Relaxed structures from a DFT study of interstitial Cl in amorphous In-Zn oxide (In:Zn = 1:2)

They can include metastable forms and reference structures, such as a clean host or a free molecule. Learned potentials proposed many of the starting structures, and made any amorphous part.

A periodic cell (ClIn24O84Zn48, charge -1), relaxed in r2SCAN:
157
Lattice="12.4829 0 0 0 12.4829 0 0 0 12.4829" pbc="T T T"
Zn 11.523 10.173 0.009
O 12.352 11.918 0.072
Zn 2.679 0.118 0.243
In 4.903 7.971 0.305
O 11.677 3 0.608
O 8.131 3.786 0.6
O 2.312 4.585 0.572
In 8.385 9.07 0.69
O 9.589 1.022 0.79
Zn 11.619 1.051 0.822
O 8.955 6.882 0.789
Zn 5.623 11.505 0.82
O 11.386 8.524 0.89
O 7.542 11.251 0.87
O 2.842 7.779 0.964
O 2.211 1.735 1.142
O 5.082 2.915 1.072
O 5.74 6.068 1.095
O 2.369 10.849 1.129
Zn 9.8 3.054 1.233
Zn 4.21 4.674 1.317
O 11.362 5.748 1.411
In 0.485 4.494 1.588
O 5.155 9.686 1.622
Zn 6.822 3.128 1.956
Zn 3.864 1.846 2.194
In 0.621 11.323 2.234
O 4.764 0.116 2.301
In 8.616 12.343 2.282
Zn 12.309 7.776 2.37
O 12.335 0.75 2.653
In 9.606 6.054 2.683
O 10.396 11.316 2.686
O 8.352 9.14 2.77
O 1.062 6.413 2.949
Zn 2.813 7.319 2.861
O 7.457 1.489 2.986
O 9.727 3.904 2.992
In 3.736 10.759 2.984
O 3.74 5.572 3.075
Zn 5.758 6.002 3.14
Zn 6.456 9.383 3.128
O 0.005 9.619 3.297
Zn 1.308 1.735 3.415
O 0.652 3.704 3.485
O 6.256 4.185 3.483
In 10.246 9.509 3.719
O 2.083 11.852 3.702
O 10.833 7.437 3.769
Zn 5.865 0.487 3.896
O 3.092 2.452 3.885
Zn 11.052 0.134 4.022
O 5.688 7.755 3.973
O 2.999 8.934 3.966
Zn 8.715 2.556 4.097
Zn 11.32 3.553 4.133
O 5.654 10.919 4.146
O 8.382 6.158 4.344
In 2.64 4.462 4.428
Zn 0.124 6.018 4.584
O 10.513 1.9 4.707
Zn 1.215 9.199 4.773
Cl 8.52 11.906 4.889
Zn 7.101 7.264 5.227
Zn 4.349 8.434 5.35
In 5.97 3.64 5.443
O 5.385 1.525 5.504
O 11.01 4.984 5.501
Zn 1.354 12.064 5.484
O 1.044 1.594 5.578
O 0.437 7.656 5.732
O 11.764 12.021 5.731
O 7.993 3.043 5.823
Zn 10.981 7.524 5.857
O 10.33 9.428 5.858
Zn 6.459 10.655 5.856
In 3.101 1.879 6.027
O 1.345 5.08 5.966
O 3.943 3.887 6.108
In 8.861 5.109 6.117
O 6.666 5.557 6.33
O 7.102 8.877 6.29
O 3.751 6.931 6.404
O 1.201 10.292 6.395
In 11.574 1.476 6.529
O 3.224 12.34 6.579
Zn 7.987 1.23 6.814
O 4.617 9.802 6.801
Zn 11.715 10.467 6.877
Zn 5.081 0.173 7.004
Zn 8.865 8.823 7.029
Zn 12.183 4.735 7.066
In 1.793 6.861 7.133
O 9.62 6.975 7.109
O 6.901 12.046 7.211
Zn 5.263 6.285 7.404
O 9.804 1.213 7.598
In 2.836 10.457 7.637
O 11.883 3.074 7.901
Zn 3.336 4.228 7.989
Zn 6.075 9.409 8.11
O 2.631 2.41 8.162
O 8.925 4.649 8.208
O 12.267 6.307 8.366
Zn 9.339 2.861 8.614
O 2.075 8.503 8.582
O 7.491 2.018 8.656
O 5.25 4.561 8.67
O 5.046 0.938 8.841
O 8.209 9.121 8.829
O 11.596 10.081 8.772
Zn 5.742 2.717 8.913
O 2.522 5.738 8.861
O 5.531 7.605 8.876
O 12.205 0.435 9.137
In 10.016 6.306 9.118
In 0.821 2.22 9.182
Zn 7.219 5.008 9.162
Zn 10.327 0.663 9.442
In 6.943 12.46 9.405
O 2.717 11.409 9.473
In 0.194 8.397 9.643
O 5.96 10.623 9.638
Zn 3.371 1.043 9.676
In 3.608 7.505 9.709
Zn 0.722 5.4 9.888
In 9.771 9.937 9.867
O 8.969 11.927 9.99
Zn 7.109 8.072 10.081
O 8.097 6.399 10.229
O 10.667 7.998 10.303
In 0.795 11.702 10.45
O 9.848 2.38 10.484
Zn 4.317 10.832 10.567
O 0.748 3.642 10.679
Zn 4.733 4.549 10.744
O 10.797 5.285 10.79
O 1.839 1.029 10.897
O 3.983 2.781 10.889
O 6.698 4.166 10.897
Zn 11.268 3.495 11.226
O 0.758 6.893 11.177
O 3.794 9.045 11.201
O 0.673 9.763 11.208
Zn 8.042 2.701 11.341
O 4.087 6.252 11.331
O 7.028 1.025 11.384
Zn 5.263 1.702 11.948
Zn 2.229 2.847 11.949
O 4.453 12.28 11.932
Zn 8.627 12.257 11.933
O 6.844 8.229 11.994
O 9.635 10.238 11.955
In 11.022 6.861 12.142
Zn 2.276 6.343 12.233
In 7.471 5.732 12.251
Zn 2.198 9.337 12.384

A periodic cell (ClIn24O84Zn48, charge -1), relaxed in HSE06:
157
Lattice="12.4829 0 0 0 12.4829 0 0 0 12.4829" pbc="T T T"
O 12.365 11.905 0.103
Zn 2.698 0.114 0.246
In 4.903 7.971 0.289
O 11.678 2.998 0.611
O 8.125 3.785 0.599
O 2.285 4.59 0.569
In 8.379 9.065 0.685
O 9.589 1.02 0.795
Zn 11.617 1.043 0.846
O 8.94 6.875 0.799
Zn 5.621 11.494 0.836
O 11.408 8.509 0.857
O 7.546 11.261 0.874
O 2.858 7.781 0.951
O 2.221 1.731 1.128
O 5.071 2.908 1.084
O 5.731 6.064 1.076
O 2.38 10.846 1.132
Zn 9.801 3.061 1.236
Zn 4.19 4.664 1.314
O 11.342 5.736 1.4
In 0.471 4.506 1.588
O 5.152 9.674 1.623
Zn 6.81 3.131 1.963
Zn 3.849 1.83 2.202
In 0.653 11.328 2.238
O 4.76 0.104 2.318
In 8.61 12.353 2.276
Zn 12.289 7.799 2.372
O 12.35 0.731 2.67
In 9.605 6.062 2.686
O 10.359 11.328 2.716
Zn 2.801 7.316 2.843
O 8.351 9.147 2.752
O 1.045 6.432 2.923
O 7.464 1.49 2.985
O 9.715 3.915 2.992
In 3.746 10.744 2.989
O 3.721 5.563 3.073
Zn 5.735 6.001 3.122
Zn 6.452 9.369 3.127
O 12.474 9.643 3.287
Zn 1.274 1.768 3.451
O 0.64 3.732 3.482
O 6.251 4.192 3.493
O 10.814 7.461 3.749
In 10.228 9.519 3.719
O 2.097 11.806 3.716
Zn 5.874 0.476 3.906
O 3.078 2.456 3.892
Zn 11.057 0.127 4.035
O 5.692 7.743 3.98
O 2.998 8.925 3.959
Zn 8.717 2.558 4.105
Zn 11.301 3.578 4.134
O 5.656 10.906 4.149
In 2.657 4.454 4.436
O 8.407 6.163 4.361
Zn 0.16 6.024 4.579
O 10.525 1.907 4.703
Zn 1.209 9.206 4.763
Cl 8.502 11.937 4.893
Zn 7.097 7.252 5.23
In 5.978 3.641 5.444
Zn 4.341 8.434 5.351
O 5.383 1.534 5.504
O 11.014 5.009 5.498
Zn 1.361 12.065 5.489
O 1.052 1.592 5.576
O 0.436 7.654 5.731
O 7.995 3.057 5.825
Zn 10.968 7.518 5.833
O 10.317 9.426 5.844
O 11.768 12.033 5.75
Zn 6.468 10.648 5.857
In 3.103 1.876 6.023
O 1.366 5.089 5.95
O 3.951 3.874 6.102
In 8.861 5.119 6.126
O 6.666 5.553 6.335
O 7.098 8.871 6.299
O 3.741 6.94 6.417
O 1.204 10.291 6.395
In 11.57 1.484 6.515
O 3.225 12.353 6.592
Zn 7.995 1.229 6.821
O 4.604 9.808 6.808
Zn 11.711 10.456 6.87
Zn 5.086 0.193 7.016
Zn 8.861 8.81 7.038
Zn 12.192 4.739 7.054
In 1.788 6.866 7.134
O 9.628 6.973 7.12
O 6.899 12.044 7.211
Zn 5.253 6.279 7.404
O 9.816 1.231 7.6
In 2.831 10.463 7.632
O 11.927 3.058 7.867
Zn 3.341 4.218 7.986
Zn 6.062 9.4 8.111
O 2.628 2.401 8.159
O 8.934 4.66 8.208
O 12.271 6.293 8.356
Zn 9.322 2.866 8.619
O 2.065 8.496 8.585
O 7.491 2.009 8.655
O 5.258 4.553 8.666
O 2.529 5.741 8.845
O 8.218 9.109 8.844
O 11.571 10.055 8.763
O 5.058 0.93 8.857
O 5.522 7.601 8.883
Zn 5.75 2.708 8.968
In 10.023 6.309 9.124
O 12.209 0.434 9.185
In 0.823 2.208 9.173
Zn 7.228 5.015 9.166
Zn 10.322 0.668 9.441
In 6.951 12.452 9.399
O 2.714 11.399 9.466
In 0.194 8.407 9.649
O 5.967 10.629 9.629
Zn 3.371 1.044 9.66
In 3.6 7.509 9.7
Zn 0.729 5.405 9.88
In 9.77 9.928 9.868
O 8.973 11.917 9.993
Zn 7.109 8.06 10.087
O 8.103 6.392 10.251
O 10.676 7.99 10.301
O 9.852 2.39 10.479
In 0.814 11.714 10.469
Zn 4.326 10.834 10.557
O 0.747 3.631 10.653
Zn 4.74 4.565 10.729
O 10.805 5.294 10.789
O 1.854 1.024 10.891
O 3.997 2.79 10.881
O 6.702 4.167 10.893
Zn 11.278 3.501 11.226
O 0.768 6.902 11.16
O 3.799 9.042 11.19
O 0.677 9.78 11.194
Zn 8.047 2.698 11.344
O 4.078 6.261 11.315
O 7.028 1.028 11.37
Zn 2.231 2.845 11.941
O 9.626 10.213 11.948
O 4.466 12.273 11.935
Zn 8.613 12.258 11.93
Zn 5.259 1.698 11.95
O 6.84 8.243 12.001
In 11.019 6.855 12.138
Zn 2.278 6.348 12.227
In 7.475 5.719 12.259
Zn 2.209 9.344 12.375
Zn 11.517 10.17 12.479
